Relaxed surfaces of SrCu2Ge2 (I4/mmm)

Miller indices refer to the conventional cell with roughly a = 4.2 Å, c = 10.2 Å. A slab's termination, or an adsorbate's site, needn't be the most stable one. Unless it was free, the lattice is the bulk crystal's, which may come from another functional.

A (103) slab (12 Cu, 12 Ge and 6 Sr atoms), relaxed in r2SCAN:
30
Lattice="4.2509 0 0 -2.1255 8.1648 0 0 0 30.0027" pbc="T T F"
Cu 2.125 1.533 8.125
Sr 2.125 4.954 8.339
Ge 0 7.332 8.325
Ge 0 2.556 8.474
Cu 0 0.149 8.849
Cu 0 6.273 10.536
Ge 0 3.886 10.662
Sr 2.125 1.51 11.067
Ge 2.125 7.219 11.244
Cu 2.125 4.77 11.646
Cu 0 3.124 13.003
Ge 0 0.689 13.337
Sr 0 6.359 13.708
Ge 2.125 3.908 13.983
Cu 2.125 1.447 14.362
Cu 2.125 7.974 15.64
Ge 2.125 5.512 16.02
Sr 0 3.062 16.294
Ge 2.125 0.566 16.665
Cu 0 6.296 16.999
Cu 2.125 4.65 18.356
Ge 2.125 2.202 18.759
Sr 2.125 7.911 18.935
Ge 0 5.534 19.341
Cu 0 3.147 19.467
Cu 2.125 1.106 21.154
Ge 0 6.864 21.529
Ge 0 2.089 21.678
Sr 2.125 4.466 21.664
Cu 2.125 7.888 21.878

A (112) slab (12 Cu, 12 Ge and 6 Sr atoms), relaxed in r2SCAN:
30
Lattice="5.9195 0 0 0 6.0117 0 0 0 29.6644" pbc="T T F"
Ge 3.229 0 7.634
Sr 4.357 3.006 8.211
Cu 1.457 1.253 8.679
Cu 1.457 4.759 8.679
Ge 5.309 0 8.97
Ge 1.774 3.006 10.261
Cu 5.841 1.502 10.875
Cu 5.841 4.509 10.875
Sr 2.933 0 11.069
Ge 4.027 3.006 11.575
Ge 0.19 0 12.839
Sr 1.339 3.006 13.519
Cu 4.289 1.522 13.564
Cu 4.289 4.49 13.564
Ge 2.428 0 14.188
Ge 4.646 3.006 15.477
Sr 5.735 0 16.145
Cu 2.785 1.484 16.101
Cu 2.785 4.528 16.101
Ge 0.965 3.006 16.825
Ge 3.048 0 18.089
Sr 4.141 3.006 18.595
Cu 1.233 1.504 18.789
Cu 1.233 4.508 18.789
Ge 5.3 0 19.404
Ge 1.765 3.006 20.694
Cu 5.617 1.753 20.986
Cu 5.617 4.258 20.986
Sr 2.717 0 21.453
Ge 3.845 3.006 22.03

A (102) slab (28 Cu, 28 Ge and 14 Sr atoms), relaxed in r2SCAN:
70
Lattice="8.5019 0 0 0 13.278 0 0 0 26.8284" pbc="T T F"
Sr 2.118 5.506 7.884
Cu 6.377 2.033 8.128
Cu 2.124 2.081 8.13
Ge 4.277 3.159 8.331
Ge 8.474 3.155 8.333
Ge 2.128 13.047 8.782
Ge 6.374 12.994 8.756
Cu 4.261 0.82 9.041
Cu 8.493 0.818 9.048
Sr 0 10.63 9.318
Sr 4.252 10.63 9.322
Cu 4.277 7.192 9.732
Cu 8.48 7.186 9.75
Ge 2.126 8.236 9.92
Ge 6.38 8.303 9.976
Ge 8.482 4.844 10.21
Ge 4.272 4.853 10.192
Cu 6.377 5.977 10.826
Cu 2.125 5.926 10.945
Sr 2.127 2.59 11.028
Sr 6.374 2.589 11
Cu 2.123 12.388 11.148
Cu 6.379 12.394 11.13
Ge 0.003 0.221 11.617
Ge 4.247 0.208 11.605
Ge 2.127 10.072 11.784
Ge 6.375 10.098 11.83
Cu 0.015 11.18 12.5
Cu 4.236 11.173 12.528
Cu 4.261 4.521 12.63
Sr 4.254 7.831 12.631
Sr 8.5 7.845 12.645
Cu 8.495 4.504 12.653
Ge 4.254 2.188 13.415
Ge 8.497 2.168 13.425
Ge 2.123 5.481 13.414
Ge 6.381 5.501 13.403
Cu 2.116 3.147 14.198
Cu 6.384 3.164 14.175
Sr 2.123 13.115 14.198
Sr 6.378 13.101 14.183
Cu 2.14 9.773 14.301
Cu 6.362 9.766 14.329
Ge 0.001 10.848 14.999
Ge 4.25 10.874 15.044
Ge 6.373 7.447 15.212
Ge 2.129 7.46 15.223
Cu 4.253 8.558 15.681
Cu 8.5 8.552 15.698
Sr 0.002 5.079 15.828
Sr 4.249 5.079 15.8
Cu 4.252 1.742 15.883
Cu 0 1.692 16.003
Ge 2.104 2.816 16.637
Ge 6.397 2.824 16.618
Ge 8.499 12.644 16.852
Ge 4.25 12.711 16.908
Cu 2.099 0.477 17.096
Cu 6.398 0.482 17.079
Sr 2.124 10.317 17.507
Sr 6.376 10.316 17.51
Cu 2.115 6.849 17.788
Cu 6.385 6.85 17.78
Ge 4.248 7.9 18.047
Ge 0.002 7.952 18.072
Ge 2.099 4.51 18.497
Ge 6.404 4.513 18.495
Cu 0 5.635 18.701
Cu 4.252 5.587 18.698
Sr 4.258 2.162 18.944

A (104) slab (20 Cu, 20 Ge and 10 Sr atoms), relaxed in r2SCAN with the first 15 atoms held:
50
Lattice="4.2509 0 0 0 19.828 0 0 0 26.333" pbc="T T F"
Cu 2.125 7.58 12.073
Ge 2.125 10.047 12.055
Sr 0 12.537 12.073
Ge 2.125 15.027 12.092
Cu 2.125 17.494 12.073
Ge 0 18.139 13.148
Sr 2.125 0.8 13.166
Ge 0 3.29 13.185
Cu 0 5.757 13.166
Cu 0 15.671 13.166
Ge 2.125 6.402 14.241
Cu 2.125 3.935 14.26
Sr 0 8.892 14.26
Ge 2.125 11.381 14.278
Cu 2.125 13.849 14.26
Sr 0 0.122 7.848
Ge 2.125 2.411 7.892
Cu 2.125 4.787 8.099
Cu 0 3.334 8.61
Ge 0 5.773 8.61
Sr 2.125 8.177 8.766
Ge 0 10.526 9.031
Cu 0 12.894 9.188
Cu 2.125 11.422 9.734
Ge 2.125 13.858 9.731
Ge 2.125 18.599 9.831
Sr 0 16.211 9.875
Cu 2.125 1.166 10.051
Ge 0 1.991 10.874
Ge 0 6.858 10.947
Sr 2.125 4.433 11.007
Cu 0 19.316 10.976
Cu 0 9.257 11.119
Cu 0 12.134 15.236
Sr 2.125 16.945 15.258
Cu 0 2.074 15.427
Ge 0 14.533 15.397
Ge 0 19.434 15.533
Cu 2.125 0.532 16.234
Ge 2.125 2.847 16.416
Sr 0 5.195 16.526
Ge 2.125 7.577 16.583
Cu 2.125 10.015 16.573
Cu 0 8.529 17.144
Ge 0 10.892 17.339
Sr 2.125 13.216 17.585
Cu 0 18.01 17.646
Ge 0 15.613 17.758
Ge 2.125 18.998 18.148
Cu 2.125 16.603 18.216
